Relaxed surfaces of Zr2O3 (P-4m2)

Miller indices refer to the conventional cell with roughly a = 3.2 Å, c = 5.8 Å. A slab's termination, or an adsorbate's site, needn't be the most stable one. Unless it was free, the lattice is the bulk crystal's, which may come from another functional.

A (101) slab (18 O and 12 Zr atoms), relaxed in r2SCAN with the first 13 atoms held:
30
Lattice="3.1496 0 0 0 6.4937 0 0 0 30.9001" pbc="T T F"
O 0 3.352 12.383
O 1.575 1.233 13.009
O 1.575 5.158 13.384
Zr 1.575 3.171 14.083
Zr 0 6.381 14.063
O 0 1.824 15.137
O 1.575 6.199 15.763
O 1.575 3.63 16.139
Zr 1.575 1.643 16.837
Zr 0 4.853 16.817
O 0 0.296 17.891
O 1.575 4.672 18.517
O 1.575 2.102 18.893
O 1.575 4.298 7.731
O 1.575 1.656 7.766
Zr 0 2.987 8.476
Zr 1.575 6.258 8.6
O 0 4.808 9.79
O 1.575 2.709 10.239
O 1.575 0.173 10.636
Zr 0 1.421 11.303
Zr 1.575 4.657 11.322
Zr 0 3.336 19.526
Zr 1.575 0.119 19.631
O 0 5.267 20.696
O 1.575 3.143 21.182
O 1.575 0.598 21.795
Zr 0 1.9 22.18
Zr 1.575 4.988 22.371
O 0 3.798 23.166

A (111) slab (18 O and 12 Zr atoms), relaxed in r2SCAN:
30
Lattice="4.4543 0 0 2.2271 6.0998 0 0 0 26.419" pbc="T T F"
O 5.627 4.146 7.694
O 4.264 1.81 7.831
Zr 3.236 3.608 7.755
O 3.377 5.552 8.406
Zr 3.459 0.102 8.584
Zr 1.065 2.727 9.551
O 3.358 3.351 9.862
O 2.267 1.034 10.046
O 5.59 4.777 10.377
Zr 3.378 5.443 10.655
Zr 3.333 1.911 11.643
O 1.118 2.524 11.886
O 4.459 0.212 12.18
O 3.34 3.97 12.464
Zr 5.578 4.59 12.697
Zr 1.123 1.105 13.722
O 3.34 1.724 13.955
O 4.459 5.483 14.239
O 5.572 3.17 14.533
Zr 3.333 3.784 14.776
Zr 3.378 0.252 15.764
O 1.136 0.917 16.042
O 2.267 4.661 16.373
O 3.358 2.343 16.557
Zr 5.519 2.968 16.868
Zr 3.459 5.592 17.835
O 3.377 0.142 18.013
O 4.264 3.884 18.588
O 1.173 1.549 18.725
Zr 3.236 2.086 18.664

A (001) slab (9 O and 6 Zr atoms), relaxed in r2SCAN:
15
Lattice="3.1496 0 0 0 3.1496 0 0 0 30.4874" pbc="T T F"
O 1.575 0 7.491
Zr 0 1.575 8.165
O 1.575 1.575 9.569
Zr 1.575 0 10.961
O 0 1.575 11.629
O 1.575 0 13.177
Zr 0 1.575 13.843
O 1.575 1.575 15.244
Zr 1.575 0 16.644
O 0 1.575 17.31
O 1.575 0 18.859
Zr 0 1.575 19.526
O 1.575 1.575 20.918
Zr 1.575 0 22.323
O 0 1.575 22.996

A (313) slab (36 O and 24 Zr atoms), relaxed in r2SCAN with the first 23 atoms held:
60
Lattice="6.4937 0 0 -1.5277 9.8422 0 0 0 26.2983" pbc="T T F"
Zr 4.698 0.225 11.176
O 5.158 6.848 11.386
Zr -0.113 8.55 11.597
O 3.352 2.032 11.747
O 1.233 3.719 11.907
Zr 3.171 7.044 12.057
O 5.158 3.824 12.268
Zr -0.113 5.526 12.478
O 1.824 8.851 12.628
O 1.233 0.695 12.789
Zr 3.171 4.02 12.939
O 5.158 0.801 13.149
Zr -0.113 2.502 13.36
O 1.824 5.827 13.51
O -0.294 7.514 13.67
Zr 3.171 0.996 13.82
O 3.63 7.619 14.031
Zr 4.853 9.321 14.241
O 1.824 2.803 14.391
O -0.294 4.49 14.551
Zr 1.643 7.814 14.702
O 3.63 4.595 14.912
Zr 4.853 6.297 15.123
O 2.726 9.096 7.727
O 0.077 9.249 7.775
Zr 3.002 0.906 8.355
O 0.154 6.056 8.585
O 2.773 6.067 8.565
Zr 4.703 9.285 8.599
Zr 1.458 7.747 8.878
O 2.785 2.904 9.216
O 4.836 1.242 9.256
Zr 4.756 6.312 9.384
O 0.193 3.131 9.524
Zr 1.48 4.785 9.764
O 3.32 8.133 10.121
O 1.217 9.74 10.167
Zr 4.787 3.209 10.274
O 0.208 0.057 10.512
Zr 1.393 1.814 10.728
O 3.318 5.048 10.955
O 1.222 6.73 11.005
O 0.306 9.614 15.33
O 6.179 1.503 15.383
Zr 1.631 4.793 15.587
O 3.634 1.649 15.918
Zr 4.896 3.29 15.916
O 0.34 6.63 16.174
O 4.669 8.251 16.27
Zr 1.536 1.802 16.488
Zr 4.82 0.204 16.816
O 2.14 8.314 17.048
O 0.368 3.534 17.068
O 4.761 5.15 17.118
Zr 0.006 8.709 17.328
Zr 3.587 6.863 17.635
O 0.253 0.474 17.693
O 2.114 5.51 17.865
Zr 0.122 5.491 17.963
O -0.879 7.234 18.595

A (212) slab (27 O and 18 Zr atoms), relaxed in r2SCAN with the first 20 atoms held:
45
Lattice="6.4937 0 0 -1.5277 6.8751 0 0 0 26.4138" pbc="T T F"
Zr 4.698 1.044 11.008
O 3.352 2.909 11.343
O 1.233 4.603 11.285
O 5.158 4.753 11.63
Zr -0.113 6.468 11.62
Zr 3.171 5.033 12.27
O 1.233 1.717 12.547
O 3.352 0.023 12.605
O 5.158 1.867 12.891
Zr -0.113 3.582 12.882
Zr 3.171 2.147 13.532
O -0.294 5.706 13.809
O 1.824 4.013 13.866
Zr -0.113 0.696 14.144
O 3.63 5.857 14.153
Zr 1.643 6.137 14.794
O 1.824 1.127 15.128
O -0.294 2.82 15.071
O 3.63 2.971 15.415
Zr 4.853 4.686 15.406
O 1.105 0.683 7.428
O 2.514 6.521 7.676
Zr 2.85 1.43 8.111
Zr 6.019 0.03 8.433
O 2.772 3.485 8.723
O 4.788 1.806 8.955
O 0.248 3.611 9.003
Zr 1.52 5.262 9.109
Zr 4.836 3.894 9.687
O 2.708 0.525 10.022
O 3.334 5.79 10.147
O 0.188 0.774 10.286
Zr 1.415 2.544 10.441
Zr 1.63 3.261 16.059
O 4.662 6.865 16.292
O 0.319 5.167 16.402
Zr 4.807 1.795 16.649
O 3.652 0.077 17.035
Zr 1.552 0.486 17.246
O 4.739 3.82 17.546
O 0.323 2.205 17.683
Zr 3.585 5.601 17.821
O 2.088 4.304 18.23
Zr 0.106 4.269 18.332
O -0.884 6.084 18.711

A (221) slab (60 O and 40 Zr atoms), relaxed in r2SCAN:
100
Lattice="4.4543 0 0 0 23.1474 0 0 0 25.9275" pbc="T T F"
O 0.023 2.364 7.548
O 1.106 10.148 7.839
O 3.459 21.716 7.844
Zr 3.162 9.592 7.988
Zr 1.069 21.222 7.987
O 1.21 0.073 8.318
O 3.292 11.644 8.3
Zr 3.582 0.807 8.373
O 4.214 7.881 8.397
Zr 1.164 12.221 8.41
O 2.047 19.456 8.399
Zr 0.935 3.543 8.925
Zr 3.289 15.182 8.983
O 3.329 4.224 9.118
O 1.206 15.769 9.06
O 3.392 17.226 9.334
O 1.066 5.649 9.359
Zr 3.418 6.319 9.46
Zr 1.258 17.895 9.451
O 2.258 1.978 9.577
O 0.007 13.53 9.592
Zr 1.027 9.056 9.931
Zr 3.305 20.681 9.927
O 3.327 9.759 10.123
O 1.156 21.328 10.12
O 1.117 11.27 10.367
O 3.396 22.847 10.353
Zr 1.19 0.392 10.538
Zr 3.352 11.953 10.533
O 2.225 7.499 10.733
O 0.04 19.082 10.699
Zr 1.103 14.665 11.049
Zr 3.3 3.103 11.068
O 1.092 3.732 11.194
O 3.339 15.298 11.181
O 3.324 5.268 11.538
O 1.123 16.829 11.502
Zr 1.116 5.917 11.601
Zr 3.375 17.517 11.602
O 0.005 1.512 11.874
O 2.216 13.078 11.888
Zr 3.326 8.642 12.133
Zr 1.11 20.225 12.12
O 3.347 20.883 12.24
O 1.107 9.311 12.259
O 3.332 10.831 12.563
O 1.119 22.407 12.552
Zr 1.111 11.471 12.692
Zr 3.352 23.066 12.688
O 0.009 7.071 12.971
O 2.236 18.649 12.956
Zr 1.125 2.654 13.24
Zr 3.338 14.249 13.235
O 3.346 3.313 13.376
O 1.105 14.889 13.364
O 1.12 4.837 13.687
O 3.334 16.409 13.668
Zr 3.337 5.495 13.807
Zr 1.099 17.078 13.795
O 4.443 12.642 14.04
O 2.232 1.061 14.054
Zr 1.148 8.203 14.325
Zr 3.343 19.803 14.326
O 3.35 8.891 14.426
O 1.097 20.452 14.389
O 1.112 10.422 14.746
O 3.319 21.988 14.734
Zr 3.33 11.055 14.879
Zr 1.073 22.618 14.859
O 2.267 6.639 15.229
O 4.452 18.221 15.195
Zr 3.417 2.181 15.389
Zr 1.125 13.767 15.395
O 1.169 2.873 15.574
O 3.344 14.45 15.561
O 3.383 4.392 15.807
O 1.1 15.961 15.805
Zr 1.078 5.039 16.001
Zr 3.254 16.664 15.996
O 2.234 12.19 16.335
O 0.031 0.595 16.351
Zr 3.485 7.825 16.477
Zr 1.191 19.402 16.468
O 1.165 8.494 16.594
O 3.293 20.071 16.568
O 1.102 21.496 16.809
O 3.434 9.951 16.867
Zr 1.062 10.538 16.944
Zr 3.162 22.177 17.003
O 4.274 6.264 17.529
Zr 3.391 13.499 17.517
O 1.987 17.839 17.531
Zr 1.354 1.766 17.555
O 3.437 2.499 17.61
O 1.065 14.076 17.627
Zr 3.297 4.498 17.94
Zr 0.935 16.128 17.94
O 1.232 4.004 18.083
O 3.333 15.572 18.088
O 2.25 0.208 18.38

A (203) slab (27 O and 18 Zr atoms), relaxed in r2SCAN with the first 19 atoms held:
45
Lattice="3.1496 0 0 0 14.774 0 0 0 25.7856" pbc="T T F"
Zr 0 0.236 10.816
O 0 10.333 11.022
O 1.575 5.541 11.132
O 1.575 8.136 11.242
Zr 1.575 3.459 11.448
Zr 0 6.616 12.026
O 0 1.939 12.232
O 1.575 11.921 12.343
O 1.575 14.515 12.453
Zr 1.575 9.839 12.659
Zr 0 12.996 13.237
O 0 8.319 13.443
O 1.575 3.527 13.553
O 1.575 6.121 13.663
Zr 1.575 1.444 13.869
Zr 0 4.602 14.448
O 0 14.699 14.654
O 1.575 9.906 14.764
O 1.575 12.501 14.874
O 1.575 1.161 7.41
O 1.575 3.734 7.838
Zr 1.575 14.008 8.029
Zr 0 2.313 8.366
O 1.575 7.407 8.546
O 0 12.413 8.621
O 1.575 9.885 8.961
Zr 1.575 5.457 9.052
Zr 0 8.582 9.5
O 1.575 1.714 10.027
O 0 3.863 9.966
O 1.575 13.857 10.041
Zr 1.575 11.672 10.075
Zr 1.575 7.799 15.101
Zr 0 11.042 15.719
O 0 6.243 15.908
O 1.575 4.07 16.009
O 1.575 1.48 16.103
Zr 1.575 14.116 16.299
Zr 0 2.677 16.76
O 0 12.947 16.915
O 1.575 7.777 17.311
O 1.575 10.394 17.283
Zr 1.575 5.65 17.496
Zr 0 9.015 17.86
O 0 4.343 18.086

A (110) slab (36 O and 24 Zr atoms), relaxed in r2SCAN:
60
Lattice="4.4543 0 0 0 11.3574 0 0 0 28.3628" pbc="T T F"
O 0 2.839 7.545
O 0.984 6.424 8.649
O 3.47 10.612 8.649
O 1.196 0.73 8.714
Zr 3.553 1.452 8.657
Zr 0.901 4.227 8.657
O 3.258 4.948 8.714
Zr 3.372 6.996 8.722
Zr 1.082 10.04 8.722
O 2.227 2.839 9.616
O 2.227 8.518 9.625
O 3.379 0.779 10.843
O 1.075 4.9 10.843
Zr 1.109 7.127 10.832
Zr 3.345 9.909 10.832
Zr 1.178 1.457 10.856
Zr 3.276 4.222 10.856
O 3.318 6.474 10.857
O 1.136 10.562 10.857
O 0 2.839 11.946
O 0 8.518 11.957
O 1.128 0.771 13.066
Zr 3.362 1.445 13.073
Zr 1.092 4.234 13.073
O 3.326 4.908 13.066
O 1.103 6.45 13.065
Zr 3.339 7.122 13.075
Zr 1.115 9.914 13.075
O 3.352 10.586 13.065
O 2.227 2.839 14.18
O 2.227 8.518 14.183
O 3.352 0.772 15.297
Zr 1.115 1.443 15.288
Zr 3.339 4.235 15.288
O 1.103 4.907 15.297
O 3.326 6.449 15.297
Zr 1.092 7.123 15.29
Zr 3.362 9.913 15.29
O 1.128 10.587 15.297
O 0 2.839 16.406
O 0 8.518 16.417
O 1.136 0.796 17.506
Zr 3.345 1.448 17.531
Zr 1.109 4.231 17.531
O 3.318 4.883 17.506
O 1.075 6.458 17.52
Zr 3.276 7.135 17.507
Zr 1.178 9.901 17.507
O 3.379 10.578 17.52
O 2.227 2.839 18.738
O 2.227 8.518 18.747
Zr 1.082 1.317 19.64
Zr 3.372 4.361 19.64
O 3.258 6.409 19.649
O 1.196 10.627 19.649
O 3.47 0.745 19.713
O 0.984 4.934 19.713
Zr 0.901 7.13 19.705
Zr 3.553 9.906 19.705
O 0 8.518 20.818

A (221) slab (30 O and 20 Zr atoms), relaxed in r2SCAN with the first 20 atoms held:
50
Lattice="4.4543 0 0 2.2271 11.5737 0 0 0 25.6584" pbc="T T F"
O 2.227 7.502 10.778
Zr 3.341 3.087 11.047
O 1.114 3.741 11.176
O 3.341 5.261 11.474
Zr 5.568 5.915 11.602
O 4.454 1.501 11.871
Zr 3.341 8.66 12.14
O 5.568 9.314 12.268
O 3.341 10.834 12.566
Zr 5.568 11.488 12.695
O 4.454 7.073 12.964
Zr 1.114 2.659 13.233
O 3.341 3.313 13.361
O 1.114 4.832 13.659
Zr 3.341 5.486 13.787
O 2.227 1.072 14.057
Zr 5.568 8.231 14.326
O 3.341 8.885 14.454
O 5.568 10.405 14.752
Zr 3.341 11.059 14.88
O 4.494 2.348 7.545
O 5.675 10.13 7.86
Zr 3.274 9.63 8.002
O 1.203 0.06 8.332
Zr 3.587 0.797 8.375
O 4.238 7.876 8.409
Zr 0.955 3.543 8.91
O 3.35 4.219 9.09
O 5.54 5.655 9.355
Zr 3.422 6.312 9.47
O 2.27 1.97 9.575
Zr 5.513 9.086 9.949
O 3.368 9.744 10.137
O 5.614 11.261 10.367
Zr 1.192 0.381 10.541
O 2.245 6.648 15.183
Zr 3.367 2.194 15.402
O 1.13 2.876 15.565
O 3.343 4.386 15.806
Zr 1.053 5.095 15.998
O 4.467 0.61 16.341
Zr 3.435 7.809 16.481
O 5.599 8.484 16.59
O 3.418 9.944 16.881
Zr 5.513 10.525 16.945
Zr 1.176 1.926 17.517
O 4.262 6.26 17.52
O 3.312 2.502 17.634
Zr 3.183 4.558 17.937
O 1.127 3.995 18.086

A (100) slab (30 O and 20 Zr atoms), relaxed in r2SCAN:
50
Lattice="3.1496 0 0 0 11.3574 0 0 0 30.7482" pbc="T T F"
O 1.575 2.847 7.451
Zr 0 4.126 7.803
O 0 6.313 7.752
Zr 1.575 6.955 9.006
Zr 1.575 1.48 9.136
O 1.575 4.827 9.216
O 1.575 10.77 9.18
O 1.575 8.543 10.458
Zr 0 10.014 10.506
O 0 6.454 10.63
O 1.575 2.818 10.73
O 0 0.821 10.815
Zr 0 4.225 10.778
Zr 1.575 7.166 12.147
O 1.575 10.55 12.199
Zr 1.575 1.416 12.283
O 1.575 4.932 12.261
O 0 0.775 13.815
O 1.575 2.846 13.838
Zr 0 4.256 13.845
O 0 6.477 13.775
O 1.575 8.529 13.752
Zr 0 9.922 13.759
Zr 1.575 7.134 15.329
Zr 1.575 1.455 15.419
O 1.575 4.915 15.393
O 1.575 10.594 15.355
O 0 6.454 16.933
O 1.575 8.525 16.91
Zr 0 9.935 16.903
O 0 0.798 16.973
O 1.575 2.851 16.996
Zr 0 4.243 16.989
O 1.575 4.872 18.549
Zr 1.575 7.095 18.465
O 1.575 10.611 18.487
Zr 1.575 1.488 18.601
O 0 6.5 19.933
O 1.575 8.496 20.018
Zr 0 9.903 19.971
O 0 0.775 20.118
Zr 0 4.335 20.242
O 1.575 2.865 20.29
O 1.575 10.505 21.532
O 1.575 5.092 21.568
Zr 1.575 7.159 21.612
Zr 1.575 1.277 21.743
Zr 0 9.805 22.945
O 0 0.635 22.996
O 1.575 8.525 23.297

A (201) slab (21 O and 14 Zr atoms), relaxed in r2SCAN with the first 13 atoms held:
35
Lattice="3.1496 0 0 0 11.786 0 0 0 26.0367" pbc="T T F"
Zr 1.575 6.019 11.127
O 1.575 1.474 11.501
Zr 0 2.821 11.875
O 1.575 9.356 12.053
O 0 4.956 12.467
Zr 1.575 11.491 12.645
O 1.575 6.946 13.018
Zr 0 8.293 13.392
O 1.575 3.043 13.57
O 0 10.428 13.984
Zr 1.575 5.177 14.162
O 1.575 0.632 14.536
Zr 0 1.98 14.91
O 1.575 4.645 7.746
Zr 1.575 6.585 8.107
O 1.575 2.161 8.348
Zr 0 3.552 8.833
O 1.575 10.31 9.208
Zr 1.575 0.59 9.635
O 0 5.732 9.602
O 1.575 7.824 9.819
Zr 0 9.268 10.284
O 1.575 3.825 10.534
O 0 11.285 11.097
O 1.575 8.506 15.017
O 0 4.16 15.535
Zr 1.575 10.637 15.804
O 1.575 6.179 16.156
Zr 0 7.534 16.263
O 1.575 2.252 16.511
O 0 9.594 16.753
Zr 1.575 4.31 17.232
Zr 0 1.246 17.762
O 1.575 11.783 17.84
O 0 3.335 18.271
